Relaxed structures: I-42d ZnSnP2(110) on P4mm BaTiO3(110)

1 cell of ZnSnP2(110) on 2 of BaTiO3(110), with [1-11] along [1-11]; the film is strained by +1.4% and −0.3% in the plane and −0.1% along its normal. The learned potential PET-MAD placed the film on the substrate, for up to three pairs of terminations. DFT then relaxed up to 6 Å on each side of the interface, with the rest of the substrate held and the rest of the film rigid, and the same atoms of each slab alone.

The interface (14 Ba, 42 O, 24 P, 12 Sn, 14 Ti and 12 Zn atoms), relaxed in r2SCAN+rVV10:
118
Lattice="4.0379 5.6231 0 -4.0379 5.6231 0 0 0 57.6" pbc="T T F"
O -2.065 7.019 7.208
O 1.973 7.019 7.208
Ba -0.002 5.618 8.23
Ba -0.002 11.241 8.23
O -0.074 2.929 8.391
O -0.074 8.552 8.391
Ti -1.979 8.215 8.472
Ti 2.059 8.215 8.472
O -2.082 4.353 9.715
O 1.956 4.353 9.715
O -2.053 7.079 9.879
O 1.985 7.079 9.879
Ba 0.016 2.79 11.229
Ti -1.935 5.542 11.185
Ti 2.103 5.542 11.185
O -0.091 5.612 11.183
O 3.947 5.612 11.183
Ba 0.016 8.413 11.229
O -2.063 4.217 12.611
O 1.974 4.217 12.611
O -2.064 7.029 12.611
O 1.974 7.029 12.611
Ti -1.951 2.812 14.017
O -0.085 2.812 14.017
Ba -4.025 5.623 14.017
Ba 0.013 5.623 14.017
Ti -1.951 8.435 14.017
O -0.085 8.435 14.017
O -2.063 4.217 15.422
O 1.974 4.217 15.422
O -2.064 7.029 15.422
O 1.974 7.029 15.422
Ba 0.013 2.812 16.828
Ti -1.951 5.623 16.828
O -0.085 5.623 16.828
Ti 2.087 5.623 16.828
O 3.953 5.623 16.828
Ba 0.013 8.435 16.828
O -2.063 4.217 18.234
O 1.974 4.217 18.234
O -2.064 7.029 18.234
O 1.974 7.029 18.234
Ti -1.951 2.812 19.64
O -0.085 2.812 19.64
Ba -4.025 5.623 19.64
Ba 0.013 5.623 19.64
Ti -1.951 8.435 19.64
O -0.085 8.435 19.64
O -2.068 7.06 21.037
O 1.969 7.068 21.039
O -2.059 4.243 21.091
O 1.978 4.237 21.087
Ba 0.022 2.832 22.416
Ba 0.017 8.454 22.412
Ti -1.932 5.61 22.464
Ti 2.111 5.586 22.473
O -0.102 5.659 22.47
O 3.941 5.657 22.464
O -2.065 7.122 23.795
O 1.983 7.116 23.817
O -2.095 4.409 23.991
O 1.941 4.418 23.972
Ti -1.946 2.766 25.083
O -0.108 2.941 25.128
Ti -1.924 8.354 25.129
O -0.081 8.548 25.095
Ba 0.005 0.123 25.528
Ba 0.004 5.731 25.504
O -2.089 7.249 26.533
O 1.919 7.312 26.6
P -0.11 3.942 28.192
P -0.284 9.666 28.215
Zn -2.139 8.209 28.364
Sn 1.763 8.303 28.446
P -2.29 6.69 30.161
Zn -0.181 10.891 30.202
Sn -0.173 5.32 30.27
P 1.943 6.689 30.352
Sn -2.187 8.126 32.228
Zn 1.847 8.131 32.243
P -0.085 9.527 32.153
P -0.254 3.894 32.344
P 1.762 6.71 34.144
Zn -0.17 5.311 34.229
Sn -0.169 10.942 34.228
P -2.102 6.709 34.312
P -0.084 3.895 36.134
Zn -2.187 8.124 36.218
Sn 1.849 8.13 36.217
P -0.256 9.522 36.302
P -2.276 6.71 38.123
Sn -0.169 5.319 38.206
Zn -0.17 10.934 38.207
P 1.936 6.709 38.291
P -0.084 9.518 40.113
Sn -2.189 8.13 40.196
Zn 1.851 8.125 40.197
P -0.256 3.899 40.281
P 1.762 6.71 42.101
Zn -0.17 5.311 42.186
Sn -0.169 10.942 42.185
P -2.102 6.709 42.269
P -0.084 3.895 44.091
Zn -2.187 8.124 44.175
Sn 1.849 8.13 44.174
P -0.256 9.522 44.259
P -2.275 6.724 46.073
Zn -0.166 10.945 46.148
Sn -0.176 5.321 46.154
P 1.929 6.723 46.269
P -0.054 9.497 48.065
P -0.272 3.89 48.228
Sn -2.183 8.155 48.165
Zn 1.855 8.062 48.279
Zn -0.116 5.678 49.732
Sn 3.781 5.694 49.752
P -2.141 6.827 50.306
P 1.768 6.883 50.369

The strained slab of I-42d ZnSnP2(110) alone (24 P, 12 Sn and 12 Zn atoms), relaxed in r2SCAN+rVV10:
48
Lattice="4.0379 5.6231 0 -4.0379 5.6231 0 0 0 35.84" pbc="T T F"
P -0.236 9.705 6.747
P -0.089 4.019 6.812
Zn 1.924 2.889 7.417
Sn 1.782 8.522 7.388
Zn -0.127 10.872 8.85
Sn -0.143 5.344 8.948
P -2.266 6.71 8.891
P 1.996 6.681 9.055
P -0.068 9.531 10.852
P -0.236 3.918 11.043
Sn -2.177 8.135 10.971
Zn 1.877 8.137 10.977
Zn -0.151 5.31 12.949
P 1.781 6.709 12.864
Sn -0.151 10.941 12.948
P -2.083 6.708 13.032
P -0.065 3.895 14.854
Zn -2.169 8.124 14.938
Sn 1.867 8.129 14.937
P -0.238 9.521 15.022
P -2.257 6.709 16.843
Sn -0.151 5.318 16.927
Zn -0.151 10.934 16.928
P 1.955 6.708 17.011
P -0.065 9.518 18.833
Sn -2.171 8.129 18.916
Zn 1.869 8.124 18.917
P -0.238 3.898 19.001
P 1.781 6.709 20.822
Zn -0.151 5.31 20.906
Sn -0.151 10.941 20.905
P -2.083 6.708 20.99
P -0.065 3.895 22.812
Zn -2.169 8.124 22.896
Sn 1.867 8.129 22.895
P -0.238 9.521 22.98
P -2.256 6.724 24.793
Sn -0.158 5.32 24.875
Zn -0.148 10.944 24.868
P 1.948 6.722 24.989
P -0.035 9.496 26.785
P -0.254 3.889 26.948
Sn -2.164 8.155 26.886
Zn 1.874 8.062 27
Zn -0.097 5.677 28.453
Sn 3.8 5.693 28.472
P -2.122 6.826 29.027
P 1.787 6.882 29.09
